Relaxed point defects in ScGeNiLi (F-43m)

Each is one defect in a periodic cell, named by the atoms that it adds and removes. Nearby atoms may have rearranged, and its site needn't be the most stable one. Unless it was free, the lattice is the bulk crystal's, which may come from another functional.

Sc in place of one Ni atom (Ge13Li13Ni12Sc14, charge +3), loosely relaxed in r2SCAN+rVV10:
52
Lattice="8.9923 -2.9974 0 0 -8.9923 -2.9974 -2.9974 0 -8.9923" pbc="T T T"
Li 4.46 -10.5 -10.508
Sc -1.489 -7.479 -10.477
Li 1.539 -7.5 -10.497
Ni 4.457 -7.47 -10.491
Ge 3.001 -8.988 -8.972
Sc 3.006 -5.991 -8.99
Ge 5.989 -5.996 -8.989
Sc 0.023 -2.991 -8.994
Ge 2.987 -3.007 -8.996
Sc 0.129 -9.115 -8.875
Sc 5.888 -8.869 -8.873
Ge 0.026 -5.962 -8.947
Ni 4.473 -10.463 -7.464
Li -1.495 -7.5 -7.46
Ni 1.54 -7.509 -7.463
Li 1.518 -4.485 -7.498
Ni 4.467 -4.521 -7.536
Ni -1.509 -4.447 -7.468
Li -1.492 -1.548 -7.491
Ni 1.545 -1.527 -7.489
Li 4.427 -7.432 -7.432
Ge 0.001 -9.011 -5.992
Sc 3.016 -9 -5.999
Ge 5.995 -8.985 -5.98
Sc 0.006 -5.968 -6.001
Ge 2.984 -5.978 -5.999
Sc 5.998 -6 -6.003
Ge 0.016 -3.012 -5.993
Sc 2.998 -2.997 -6.002
Ge 5.972 -3.018 -5.974
Li 1.491 -7.495 -4.563
Li 4.546 -4.464 -4.556
Li 4.503 -10.512 -4.517
Ni 7.479 -10.505 -4.536
Ni 4.541 -7.465 -4.546
Li 7.481 -7.489 -4.518
Ni 1.524 -4.453 -4.546
Ni 7.511 -4.526 -4.469
Li 1.576 -1.584 -4.427
Sc 3.101 -5.901 -3.122
Ge 3.015 -9.011 -3.033
Sc 6.001 -8.993 -3.026
Ge -0.02 -5.954 -3.026
Ge 5.993 -6.005 -3.014
Sc -0.013 -2.996 -3.016
Ge 3.027 -3.008 -2.989
Sc 5.994 -3 -2.986
Li 7.424 -4.57 -1.563
Li 1.506 -4.458 -1.516
Ni 4.527 -4.468 -1.533
Ni 1.488 -1.545 -1.548
Sc 8.901 -3.115 -0.135

Sc in place of one Ni atom (Ge13Li13Ni12Sc14, charge -3), loosely relaxed in r2SCAN+rVV10:
52
Lattice="8.9923 -2.9974 0 0 -8.9923 -2.9974 -2.9974 0 -8.9923" pbc="T T T"
Sc -1.489 -7.499 -10.587
Li 4.453 -10.458 -10.495
Li 1.524 -7.523 -10.492
Ni 4.459 -7.451 -10.491
Ge 3.009 -8.998 -8.977
Ge 0.01 -5.975 -8.967
Sc 2.992 -5.993 -8.998
Ge 5.991 -5.996 -8.978
Sc 0.021 -3.001 -8.998
Ge 2.999 -3.015 -9.002
Sc 0.05 -9.02 -8.929
Sc 5.978 -8.97 -8.933
Li -1.488 -7.509 -7.469
Ni 1.546 -7.476 -7.453
Li 4.473 -7.489 -7.467
Li 1.507 -4.521 -7.49
Ni 4.461 -4.531 -7.514
Li -1.464 -1.529 -7.489
Ni 1.55 -1.535 -7.507
Ni 4.44 -10.48 -7.448
Ni -1.507 -4.44 -7.448
Ge 0.015 -9.021 -6.002
Sc 2.995 -8.999 -5.97
Ge 6.011 -8.992 -6.002
Sc -0.011 -5.976 -6.007
Ge 3.01 -5.991 -5.987
Sc 5.983 -5.977 -5.99
Ge 0.016 -2.994 -5.994
Sc 3.025 -3.001 -6.01
Ge 5.979 -3.022 -5.973
Ni 7.45 -10.498 -4.551
Li 1.48 -7.482 -4.565
Ni 1.506 -4.448 -4.555
Li 4.527 -10.513 -4.521
Ni 4.53 -7.492 -4.545
Li 7.483 -7.475 -4.529
Li 4.508 -4.478 -4.514
Ni 7.486 -4.537 -4.467
Li 1.557 -1.544 -4.483
Ge 3.065 -9.056 -3.063
Ge -0.051 -5.933 -3.056
Sc 0.002 -8.977 -2.996
Sc 6 -8.985 -3.026
Sc 3.01 -5.978 -3.019
Ge 5.986 -6.002 -2.981
Sc -0.005 -3.014 -3.022
Ge 3.009 -3.003 -2.986
Sc 5.998 -2.997 -3.024
Li 1.477 -4.471 -1.489
Li 7.498 -4.521 -1.516
Ni 4.539 -4.439 -1.521
Ni 1.484 -1.554 -1.536

Sc in place of one Ni atom (Ge13Li13Ni12Sc14, charge +2, atomic moments summing to 0.8 μB), loosely relaxed in r2SCAN+rVV10:
52
Lattice="8.9923 -2.9974 0 0 -8.9923 -2.9974 -2.9974 0 -8.9923" pbc="T T T"
Li 4.472 -10.491 -10.496
Sc -1.488 -7.513 -10.478
Li 1.535 -7.506 -10.501
Ni 4.451 -7.453 -10.504
Ge 3.009 -8.987 -8.974
Sc 3.003 -5.993 -8.986
Ge 5.985 -5.991 -8.987
Sc 0.019 -2.999 -8.995
Ge 2.987 -3.006 -8.997
Sc 0.134 -9.094 -8.856
Sc 5.887 -8.837 -8.878
Ge 0.033 -5.967 -8.946
Ni 4.47 -10.48 -7.468
Li -1.508 -7.486 -7.473
Ni 1.546 -7.507 -7.451
Li 1.515 -4.487 -7.497
Ni 4.464 -4.52 -7.529
Ni -1.492 -4.441 -7.464
Li -1.493 -1.542 -7.493
Ni 1.544 -1.52 -7.495
Li 4.431 -7.435 -7.429
Ge -0.001 -9.005 -5.992
Sc 3.023 -9.005 -6
Ge 5.992 -8.983 -5.986
Sc 0.007 -5.971 -6.011
Ge 2.985 -5.981 -5.992
Sc 6 -6 -6.001
Ge 0.017 -3.001 -5.99
Sc 2.999 -2.997 -6.004
Ge 5.969 -3.027 -5.974
Li 1.496 -7.499 -4.553
Li 4.512 -10.519 -4.517
Ni 7.469 -10.502 -4.548
Ni 4.538 -7.466 -4.543
Li 7.488 -7.493 -4.525
Ni 1.52 -4.451 -4.545
Li 4.539 -4.47 -4.55
Ni 7.509 -4.525 -4.468
Li 1.578 -1.583 -4.426
Sc 3.085 -5.903 -3.102
Ge 3.038 -9.027 -3.05
Sc 6.016 -8.991 -3.028
Ge -0.02 -5.96 -3.032
Ge 5.989 -6.007 -3.016
Sc -0.01 -2.997 -3.014
Ge 3.02 -3.013 -2.985
Sc 5.994 -2.999 -2.997
Li 7.417 -4.57 -1.567
Li 1.489 -4.477 -1.503
Ni 4.53 -4.467 -1.528
Ni 1.491 -1.542 -1.548
Sc 8.885 -3.101 -0.144

Sc in place of one Ni atom (Ge13Li13Ni12Sc14, charge -2, atomic moments summing to 0.8 μB), loosely relaxed in r2SCAN+rVV10:
52
Lattice="8.9923 -2.9974 0 0 -8.9923 -2.9974 -2.9974 0 -8.9923" pbc="T T T"
Li 4.45 -10.477 -10.509
Sc -1.515 -7.478 -10.55
Li 1.53 -7.51 -10.486
Ni 4.456 -7.456 -10.494
Ge 3.004 -8.998 -8.979
Sc 5.984 -8.973 -8.961
Sc 2.997 -5.989 -8.993
Ge 5.99 -5.998 -8.982
Sc 0.023 -2.991 -8.997
Ge 3 -3.011 -9.002
Sc 0.052 -9.025 -8.938
Ge 0.025 -5.968 -8.946
Ni 4.457 -10.481 -7.459
Li -1.493 -7.508 -7.469
Ni 1.553 -7.48 -7.459
Li 4.478 -7.493 -7.477
Li 1.513 -4.509 -7.49
Ni 4.466 -4.524 -7.509
Ni -1.498 -4.45 -7.461
Li -1.474 -1.526 -7.489
Ni 1.55 -1.532 -7.514
Ge 0.003 -9.014 -5.994
Sc 3.003 -9.003 -5.978
Ge 6.001 -8.99 -5.999
Sc 0.001 -5.975 -6.005
Ge 3.007 -5.994 -5.991
Sc 5.99 -5.978 -5.998
Ge 0.014 -2.993 -5.998
Sc 3.018 -3 -6.003
Ge 5.963 -3.031 -5.955
Ni 7.458 -10.496 -4.554
Li 1.495 -7.499 -4.568
Li 4.526 -10.513 -4.523
Ni 4.528 -7.489 -4.544
Li 7.483 -7.479 -4.538
Ni 1.507 -4.457 -4.548
Li 4.496 -4.499 -4.504
Ni 7.49 -4.535 -4.466
Li 1.531 -1.533 -4.483
Ge 3.065 -9.048 -3.054
Ge -0.063 -5.919 -3.063
Sc 0.016 -8.991 -3.002
Sc 5.995 -8.984 -3.026
Sc 3.004 -5.991 -3.005
Ge 5.997 -6.001 -2.986
Sc -0.006 -3.014 -3.015
Ge 3.002 -3 -2.99
Sc 5.997 -3.004 -3.02
Li 1.494 -4.462 -1.488
Ni 4.533 -4.451 -1.523
Li 7.492 -4.517 -1.511
Ni 1.486 -1.543 -1.539

Sc in place of one Ni atom (Ge13Li13Ni12Sc14, charge -4, atomic moments summing to 0.8 μB), loosely relaxed in r2SCAN+rVV10:
52
Lattice="8.9923 -2.9974 0 0 -8.9923 -2.9974 -2.9974 0 -8.9923" pbc="T T T"
Li 4.476 -10.478 -10.521
Sc -1.493 -7.493 -10.518
Li 1.523 -7.51 -10.495
Ni 4.451 -7.445 -10.496
Ge 3.009 -9 -8.986
Sc 5.97 -8.946 -8.957
Ge 0.027 -5.954 -8.956
Sc 2.993 -5.985 -8.995
Ge 5.982 -6.001 -8.989
Sc 0.031 -2.991 -8.993
Ge 3.004 -3.011 -9.006
Sc 0.056 -9.047 -8.931
Li -1.497 -7.494 -7.473
Ni 1.555 -7.475 -7.45
Li 4.47 -7.489 -7.477
Li 1.514 -4.512 -7.485
Ni 4.443 -4.548 -7.489
Li -1.488 -1.524 -7.512
Ni 1.559 -1.536 -7.514
Ni 4.441 -10.47 -7.445
Ni -1.496 -4.439 -7.445
Ge 0.005 -9.015 -5.999
Sc 2.993 -8.995 -5.97
Ge 6.001 -8.981 -5.997
Sc 0.009 -5.978 -6.002
Ge 3 -6.003 -5.984
Sc 5.995 -5.978 -5.995
Ge 0.014 -2.992 -5.999
Sc 3.03 -2.992 -6.009
Ge 5.98 -3.022 -5.971
Ni 7.441 -10.477 -4.567
Ni 1.51 -4.443 -4.555
Li 4.52 -10.499 -4.515
Li 1.481 -7.501 -4.526
Ni 4.536 -7.488 -4.55
Li 7.503 -7.492 -4.52
Li 4.511 -4.49 -4.521
Ni 7.478 -4.55 -4.453
Li 1.55 -1.543 -4.481
Ge 3.051 -9.034 -3.038
Sc 6.003 -8.989 -3.02
Ge -0.013 -5.952 -3.028
Sc 3.01 -5.956 -3.028
Ge 5.995 -6.009 -2.99
Sc -0.004 -3.023 -3.013
Ge 3.012 -2.996 -2.991
Sc 5.994 -2.99 -3.022
Ni 1.497 -1.566 -1.554
Li 1.493 -4.461 -1.484
Li 7.475 -4.528 -1.538
Ni 4.549 -4.432 -1.519
Sc 8.92 -3.064 -0.065

Ni in place of one Li atom (Ge13Li12Ni14Sc13, charge +1, atomic moments summing to 1.9 μB), relaxed in r2SCAN+rVV10:
52
Lattice="8.9923 -2.9974 0 0 -8.9923 -2.9974 -2.9974 0 -8.9923" pbc="T T T"
Li 4.488 -10.507 -10.499
Ni -1.511 -7.496 -10.51
Li 1.49 -7.513 -10.495
Ni 4.494 -7.501 -10.501
Sc -0.015 -8.993 -8.995
Ge 2.991 -9.004 -8.99
Sc 5.989 -8.996 -8.997
Ge -0.018 -6 -8.996
Sc 2.994 -6.009 -8.997
Ge 5.978 -6.001 -8.998
Sc -0.034 -2.987 -9.008
Ge 2.989 -2.996 -8.993
Ni 4.49 -10.485 -7.493
Li -1.514 -7.505 -7.497
Ni 1.487 -7.481 -7.507
Li 4.489 -7.513 -7.498
Ni -1.497 -4.494 -7.502
Ni 1.494 -4.466 -7.523
Ni 4.465 -4.502 -7.493
Li -1.523 -1.506 -7.493
Ni 1.481 -1.525 -7.497
Ge -0.019 -8.99 -5.988
Sc 2.988 -8.988 -5.996
Ge 5.985 -9 -5.987
Sc -0.002 -5.992 -6.006
Ge 2.986 -6 -5.992
Sc 5.986 -6.002 -5.99
Ge -0.013 -3.004 -5.992
Sc 2.993 -2.994 -5.987
Ge 5.977 -3.002 -5.99
Li 4.483 -10.499 -4.508
Ni 7.485 -10.489 -4.503
Li 1.488 -7.503 -4.501
Ni 4.488 -7.497 -4.492
Li 7.483 -7.514 -4.5
Ni 1.498 -4.497 -4.516
Li 4.484 -4.509 -4.5
Ni 7.472 -4.495 -4.501
Li 1.483 -1.502 -4.496
Ge 2.984 -9.006 -2.996
Sc 5.988 -8.998 -2.996
Ge -0.014 -6.004 -3
Sc 2.994 -5.999 -2.994
Ge 5.984 -6.005 -2.986
Sc -0.01 -2.999 -3.004
Ge 2.983 -2.998 -2.992
Sc 5.987 -2.999 -2.999
Li 1.48 -4.514 -1.514
Ni 4.486 -4.489 -1.47
Li 7.483 -4.512 -1.507
Ni 1.477 -1.49 -1.519
Sc 8.985 -3 -0.005

Ni in place of one Ge atom (Ge12Li13Ni14Sc13, charge -2, atomic moments summing to 1.6 μB), relaxed in r2SCAN+rVV10:
52
Lattice="8.9923 -2.9974 0 0 -8.9923 -2.9974 -2.9974 0 -8.9923" pbc="T T T"
Li 4.51 -10.497 -10.488
Ni -1.526 -7.535 -10.514
Li 1.479 -7.524 -10.493
Ni 4.486 -7.497 -10.502
Sc 0.006 -8.954 -8.992
Ge 3.001 -9.008 -8.989
Sc 6.051 -8.992 -8.993
Ni -0.031 -6.02 -9.029
Sc 2.91 -6.001 -8.994
Ge 5.976 -6.006 -8.983
Sc 0.003 -3.077 -8.983
Ge 2.996 -3.004 -8.993
Ni 4.495 -10.503 -7.513
Ni 1.546 -7.56 -7.455
Li -1.483 -7.49 -7.534
Li 4.48 -7.506 -7.526
Li 1.476 -4.536 -7.513
Ni 4.468 -4.501 -7.503
Li -1.501 -1.523 -7.503
Ni 1.502 -1.51 -7.506
Ni -1.554 -4.452 -7.45
Sc 0.008 -6 -6.07
Ge 0.005 -9.003 -5.993
Sc 3.014 -9.017 -5.976
Ge 5.994 -8.995 -5.996
Ge 2.993 -6.016 -5.973
Sc 5.964 -5.987 -5.979
Ge -0.012 -2.998 -5.991
Sc 2.989 -3.012 -6.008
Ge 5.986 -3.018 -6
Li 4.498 -10.538 -4.485
Ni 7.49 -10.483 -4.518
Li 1.498 -7.497 -4.496
Ni 4.49 -7.497 -4.474
Li 7.497 -7.515 -4.528
Ni 1.495 -4.502 -4.504
Li 4.464 -4.522 -4.469
Ni 7.489 -4.499 -4.498
Li 1.499 -1.504 -4.506
Ge 2.986 -9.026 -2.994
Sc 5.994 -8.997 -2.997
Ge -0.003 -6.008 -3.006
Ge 5.995 -6.011 -2.99
Sc -0.005 -3.013 -3.002
Ge 2.989 -3.004 -2.996
Sc 6.014 -2.982 -3.025
Sc 2.991 -6.003 -2.924
Ni 4.536 -4.449 -1.55
Li 1.496 -4.502 -1.494
Li 7.461 -4.529 -1.506
Ni 1.495 -1.531 -1.508
Sc 8.973 -3.02 -0.023

Ni in place of one Ge atom (Ge12Li13Ni14Sc13, charge -1, atomic moments summing to 0.9 μB), relaxed in r2SCAN+rVV10:
52
Lattice="8.9923 -2.9974 0 0 -8.9923 -2.9974 -2.9974 0 -8.9923" pbc="T T T"
Li 4.516 -10.493 -10.482
Ni -1.509 -7.538 -10.516
Li 1.483 -7.545 -10.502
Ni 4.485 -7.494 -10.496
Ni -0.027 -6.021 -9.053
Sc 0.001 -8.97 -8.995
Ge 3.001 -9.006 -9.001
Sc 6.069 -8.991 -8.997
Sc 2.882 -5.992 -8.993
Ge 5.983 -6.004 -8.995
Sc 0.012 -3.074 -8.982
Ge 2.993 -3.003 -8.989
Ni 4.497 -10.492 -7.525
Li -1.469 -7.492 -7.521
Li 4.478 -7.495 -7.547
Li 1.47 -4.528 -7.483
Ni 4.465 -4.515 -7.513
Li -1.501 -1.527 -7.507
Ni 1.502 -1.513 -7.509
Ni 1.523 -7.562 -7.444
Ni -1.531 -4.46 -7.442
Ge -0.001 -9.005 -5.99
Sc 3.013 -9.01 -5.987
Ge 6 -8.997 -5.997
Sc 0.008 -6.003 -6.018
Ge 2.99 -6.01 -5.968
Sc 5.964 -5.99 -5.989
Ge -0.007 -3.003 -5.988
Sc 2.993 -3.011 -6.009
Ge 5.993 -3.02 -6.001
Li 4.497 -10.531 -4.487
Ni 7.489 -10.486 -4.514
Li 1.503 -7.514 -4.48
Ni 4.493 -7.497 -4.483
Li 7.487 -7.5 -4.52
Ni 1.495 -4.499 -4.496
Li 4.466 -4.521 -4.463
Ni 7.477 -4.498 -4.502
Li 1.497 -1.508 -4.501
Ge 2.989 -9.033 -3.001
Sc 5.997 -9 -2.998
Ge 0.001 -6.003 -3.001
Ge 5.996 -6.017 -2.993
Sc -0.014 -3.009 -2.999
Ge 2.987 -2.995 -3.006
Sc 6.007 -2.977 -3.026
Sc 2.995 -6.009 -2.925
Ni 4.519 -4.449 -1.559
Li 1.495 -4.483 -1.514
Li 7.448 -4.526 -1.5
Ni 1.499 -1.532 -1.51
Sc 8.971 -3.024 -0.018

Ge in place of one Ni atom (Ge14Li13Ni12Sc13, charge +2), relaxed in r2SCAN+rVV10:
52
Lattice="8.9923 -2.9974 0 0 -8.9923 -2.9974 -2.9974 0 -8.9923" pbc="T T T"
Li 4.511 -10.477 -10.474
Li 1.537 -7.512 -10.505
Ni 4.493 -7.476 -10.542
Ge -1.666 -7.336 -10.33
Sc 0.062 -9.029 -9
Ge 2.988 -9 -8.985
Sc 3.031 -5.995 -9.018
Ge 5.996 -5.973 -8.993
Sc 0.035 -2.986 -9.018
Ge 3.025 -3.01 -8.983
Ge 0.088 -5.917 -8.909
Sc 5.831 -8.819 -8.82
Ni 4.509 -10.534 -7.478
Li -1.523 -7.473 -7.521
Ni 1.49 -7.483 -7.53
Ni -1.45 -4.475 -7.505
Li 1.572 -4.466 -7.471
Ni 4.509 -4.466 -7.501
Li -1.457 -1.527 -7.521
Ni 1.524 -1.521 -7.477
Li 4.39 -7.412 -7.4
Ge -0.001 -8.992 -6.011
Sc 3.021 -9.027 -6.003
Ge 6.001 -8.985 -5.979
Sc 0.009 -6.001 -6.01
Ge 2.987 -5.981 -5.971
Sc 6.012 -5.984 -6.033
Ge 0.028 -3.006 -5.998
Sc 2.992 -2.984 -5.975
Ge 5.907 -3.079 -5.917
Li 4.583 -10.602 -4.589
Ni 4.532 -7.461 -4.557
Li 7.45 -7.459 -4.567
Ni 7.523 -10.485 -4.491
Li 1.509 -7.532 -4.547
Ni 1.493 -4.538 -4.478
Li 4.465 -4.532 -4.459
Ni 7.494 -4.459 -4.547
Li 1.507 -1.523 -4.476
Ge 3.161 -9.123 -3.146
Ge -0.077 -5.913 -3.069
Sc 5.983 -9.01 -3.026
Sc 3.037 -6.044 -3.04
Ge 5.998 -6.002 -3.015
Sc -0.003 -2.986 -3.014
Ge 2.983 -3.037 -2.991
Sc 6.032 -3.02 -3
Li 1.479 -4.512 -1.489
Ni 4.487 -4.536 -1.521
Li 7.494 -4.525 -1.533
Ni 1.487 -1.523 -1.54
Sc 0.014 -0.042 -0.061

Ge in place of one Ni atom (Ge14Li13Ni12Sc13, charge -2, atomic moments summing to 1.5 μB), loosely relaxed in r2SCAN+rVV10:
52
Lattice="8.9923 -2.9974 0 0 -8.9923 -2.9974 -2.9974 0 -8.9923" pbc="T T T"
Li 4.378 -10.48 -10.542
Li 1.48 -7.549 -10.457
Ni 4.414 -7.428 -10.476
Ge -1.192 -7.784 -10.186
Sc 6.043 -9.025 -9.169
Ge 3.042 -9 -8.98
Sc 2.983 -5.963 -8.994
Ge 5.992 -5.953 -8.986
Sc 0.025 -2.953 -8.987
Ge 3.011 -3.003 -9.032
Ge 0.085 -5.841 -8.888
Sc 0.226 -9.212 -8.757
Li 4.546 -7.523 -7.571
Ni 4.505 -10.458 -7.504
Li -1.462 -7.537 -7.516
Ni 1.527 -7.435 -7.468
Ni -1.536 -4.452 -7.517
Ni 4.491 -4.464 -7.542
Li -1.451 -1.465 -7.462
Ni 1.548 -1.509 -7.538
Li 1.571 -4.432 -7.446
Ge 6.008 -8.989 -6.052
Ge 0.016 -9.02 -5.957
Sc 3.021 -8.98 -6.024
Ge 3.004 -5.993 -6.017
Sc 5.953 -5.96 -6.019
Sc -0.026 -5.935 -6.001
Ge 0.014 -3.016 -5.998
Sc 3.021 -2.976 -5.991
Ge 5.848 -3.1 -5.892
Li 4.573 -10.547 -4.611
Ni 7.425 -10.51 -4.6
Li 1.496 -7.481 -4.642
Li 7.396 -7.414 -4.588
Ni 1.531 -4.43 -4.56
Ni 4.472 -7.456 -4.535
Ni 7.445 -4.546 -4.49
Li 4.368 -4.641 -4.407
Li 1.62 -1.644 -4.356
Ge 3.101 -9.108 -3.159
Sc 5.987 -8.96 -3.069
Ge -0.134 -5.857 -3.13
Sc 0.059 -8.817 -2.965
Ge 5.944 -5.996 -2.96
Sc -0.06 -3.012 -3.019
Ge 3.021 -3.025 -2.976
Sc 5.991 -3.04 -3.049
Sc 2.798 -6.064 -2.937
Ni 4.463 -4.479 -1.531
Li 7.528 -4.463 -1.465
Li 1.493 -4.356 -1.486
Ni 1.477 -1.506 -1.528

Ge in place of one Ni atom (Ge14Li13Ni12Sc13, charge +3, atomic moments summing to 0.9 μB), relaxed in r2SCAN+rVV10:
52
Lattice="8.9923 -2.9974 0 0 -8.9923 -2.9974 -2.9974 0 -8.9923" pbc="T T T"
Li 4.487 -10.492 -10.481
Li 1.503 -7.516 -10.491
Ni 4.496 -7.493 -10.516
Ge -1.573 -7.432 -10.419
Ge 2.981 -9.001 -8.978
Sc 3.01 -5.997 -8.998
Ge 5.98 -5.987 -8.983
Sc 0.004 -2.993 -8.995
Ge 2.998 -3.011 -8.974
Sc 0.063 -9.056 -8.937
Sc 5.868 -8.873 -8.867
Ge 0.07 -5.921 -8.895
Ni 4.506 -10.519 -7.489
Li -1.521 -7.494 -7.491
Ni 1.472 -7.479 -7.512
Ni -1.489 -4.496 -7.503
Li 1.546 -4.468 -7.454
Ni 4.489 -4.472 -7.483
Li -1.49 -1.52 -7.501
Ni 1.484 -1.495 -7.49
Li 4.41 -7.447 -7.428
Ge -0.014 -8.994 -5.989
Sc 2.997 -9.011 -6.001
Ge 5.982 -8.991 -5.976
Sc -0.009 -5.998 -5.987
Ge 2.976 -5.987 -5.973
Sc 5.982 -5.992 -6.013
Ge 0 -3.009 -5.985
Sc 2.971 -2.982 -5.975
Ge 5.889 -3.086 -5.902
Li 4.557 -10.584 -4.567
Li 7.427 -7.452 -4.552
Ni 7.499 -10.476 -4.48
Li 1.496 -7.523 -4.513
Ni 4.482 -7.486 -4.509
Ni 1.476 -4.521 -4.469
Li 4.458 -4.518 -4.467
Ni 7.469 -4.472 -4.526
Li 1.51 -1.542 -4.453
Ge 3.124 -9.121 -3.118
Ge -0.1 -5.907 -3.067
Sc 5.974 -9.002 -3.006
Sc 3.038 -5.976 -3.044
Ge 5.976 -6.009 -2.999
Sc -0.015 -2.982 -2.998
Ge 2.979 -3.019 -2.98
Sc 6.012 -3.018 -2.986
Li 1.472 -4.497 -1.49
Ni 4.47 -4.527 -1.495
Li 7.454 -4.546 -1.536
Ni 1.495 -1.497 -1.507
Sc 8.937 -3.064 -0.07

Ge in place of one Ni atom (Ge14Li13Ni12Sc13, charge -1, atomic moments summing to 0.8 μB), loosely relaxed in r2SCAN+rVV10:
52
Lattice="8.9923 -2.9974 0 0 -8.9923 -2.9974 -2.9974 0 -8.9923" pbc="T T T"
Li 4.428 -10.486 -10.52
Li 1.482 -7.542 -10.467
Ni 4.423 -7.423 -10.475
Ge -1.304 -7.768 -10.186
Sc 6.008 -8.97 -9.098
Ge 3.036 -9.002 -8.984
Sc 2.981 -5.965 -8.993
Ge 5.984 -5.963 -8.991
Sc 0.027 -2.962 -8.99
Ge 3.009 -2.999 -9.024
Ge 0.111 -5.851 -8.901
Sc 0.201 -9.191 -8.776
Ni 4.519 -10.461 -7.517
Li -1.47 -7.527 -7.521
Li 4.503 -7.499 -7.539
Ni 1.526 -7.445 -7.47
Ni -1.524 -4.475 -7.534
Ni 4.489 -4.471 -7.534
Li -1.451 -1.469 -7.473
Ni 1.54 -1.505 -7.532
Li 1.576 -4.425 -7.438
Ge 6.005 -8.992 -6.051
Ge 0.015 -9.017 -5.963
Sc 3.018 -8.985 -6.022
Ge 2.997 -5.993 -6.001
Sc 5.962 -5.975 -6.028
Sc -0.021 -5.941 -6.005
Ge 0.022 -3.009 -5.996
Sc 3.02 -2.971 -5.99
Ge 5.855 -3.126 -5.889
Li 4.58 -10.549 -4.609
Ni 7.434 -10.509 -4.594
Li 1.496 -7.493 -4.611
Li 7.395 -7.413 -4.598
Ni 4.473 -7.455 -4.528
Ni 7.45 -4.545 -4.5
Ni 1.548 -4.435 -4.549
Li 4.391 -4.628 -4.421
Li 1.612 -1.627 -4.37
Ge 3.128 -9.105 -3.135
Sc 6.005 -8.965 -3.061
Ge -0.133 -5.844 -3.14
Sc 0.017 -8.883 -3.011
Sc 2.846 -6.038 -2.963
Ge 5.954 -5.997 -2.969
Sc -0.054 -2.999 -3.022
Ge 3.025 -3.025 -2.98
Sc 6 -3.037 -3.039
Ni 4.47 -4.483 -1.544
Li 7.499 -4.487 -1.486
Li 1.492 -4.379 -1.497
Ni 1.487 -1.481 -1.5

Sc in place of one Li atom (Ge27Li26Ni27Sc28, charge +2), relaxed in r2SCAN+rVV10:
108
Lattice="-8.9923 0 8.9923 0 8.9923 8.9923 -8.9923 8.9923 0" pbc="T T T"
Sc -3.005 3.006 0.012
Sc -5.991 5.993 0.016
Li -1.499 1.498 1.494
Li -4.496 4.495 1.511
Li -7.495 7.493 1.497
Sc -3.007 0.02 3.001
Sc -5.997 3.002 2.996
Ge -2.999 2.988 2.999
Sc -0.016 3.006 3
Sc -8.977 5.992 3.002
Ge -5.991 5.981 3.001
Sc -3.001 5.998 2.996
Ge -8.992 8.981 2.993
Sc -5.992 8.979 3
Li -4.498 1.515 4.494
Li -7.481 4.495 4.495
Ni -4.497 4.492 4.495
Li -1.514 4.495 4.492
Li -10.47 7.516 4.486
Ni -7.493 7.488 4.494
Li -4.498 7.481 4.494
Ni -10.491 10.487 4.493
Li -7.516 10.47 4.485
Sc -5.992 0.02 5.987
Sc -8.981 3.006 5.987
Ge -5.992 2.988 5.992
Sc -3 3.002 5.992
Ge -8.977 5.983 5.993
Sc -5.996 5.998 5.992
Ge -3.001 5.981 5.991
Sc -0.02 5.992 5.985
Ge -11.992 9.001 5.992
Sc -8.994 8.997 5.999
Ge -5.992 8.969 5.992
Sc -3.006 8.98 5.986
Ge -9.007 11.983 5.991
Sc -11.918 6.07 6.067
Sc -6.068 11.919 6.062
Li -7.497 1.498 7.493
Li -10.473 4.489 7.511
Ni -7.494 4.489 7.491
Li -4.499 4.495 7.478
Li -13.497 7.515 7.513
Ni -10.477 7.505 7.507
Li -7.496 7.496 7.492
Ni -4.496 7.488 7.491
Li -1.5 7.495 7.492
Ni -13.491 10.487 7.493
Li -10.491 10.49 7.493
Ni -7.508 10.475 7.506
Li -4.49 10.472 7.511
Ni -10.492 13.485 7.491
Li -7.515 13.496 7.512
Ge -8.992 2.981 8.991
Sc -5.993 3.006 8.976
Ge -11.99 5.983 9.007
Sc -8.995 6.005 8.99
Ge -5.994 5.983 8.977
Sc -3.007 5.992 8.972
Ge -14.99 8.98 8.991
Sc -11.986 8.996 8.991
Ge -8.991 8.982 8.992
Sc -6.003 8.997 8.989
Ge -2.993 8.981 8.992
Sc -0.002 8.992 8.991
Ge -11.992 11.983 8.976
Sc -8.995 11.988 8.99
Ge -5.992 11.983 9.007
Ge -8.992 14.977 8.992
Ni -10.493 4.489 10.49
Li -7.517 4.49 10.466
Ni -13.49 7.487 10.491
Li -10.491 7.495 10.488
Ni -7.507 7.504 10.477
Li -4.492 7.516 10.467
Ni -16.484 10.487 10.493
Li -13.497 10.47 10.467
Ni -10.478 10.475 10.477
Li -7.497 10.49 10.487
Ni -4.495 10.488 10.489
Ni -13.488 13.485 10.527
Li -10.472 13.495 10.468
Ni -7.492 13.485 10.491
Ni -10.496 16.475 10.495
Sc -6.07 6.07 11.913
Ge -15.035 11.933 11.94
Sc -11.922 11.919 11.917
Ge -11.941 15.027 11.941
Ge -9.007 5.982 11.99
Ge -11.991 8.969 11.991
Sc -8.996 8.997 11.982
Ge -5.992 9 11.992
Ge -8.977 11.982 11.991
Ni -10.492 7.488 13.488
Li -7.516 7.515 13.491
Ni -13.489 10.527 13.487
Li -10.473 10.472 13.492
Ni -7.494 10.488 13.489
Ni -16.448 13.485 13.489
Sc -13.486 13.497 13.489
Ni -10.527 13.486 13.486
Ni -13.489 16.445 13.488
Ge -8.991 8.981 14.99
Ge -11.941 11.935 15.032
Ge -15.036 15.028 15.035
Ni -13.49 13.486 16.448
Ni -10.495 10.488 16.482
Ni -16.481 16.475 16.481
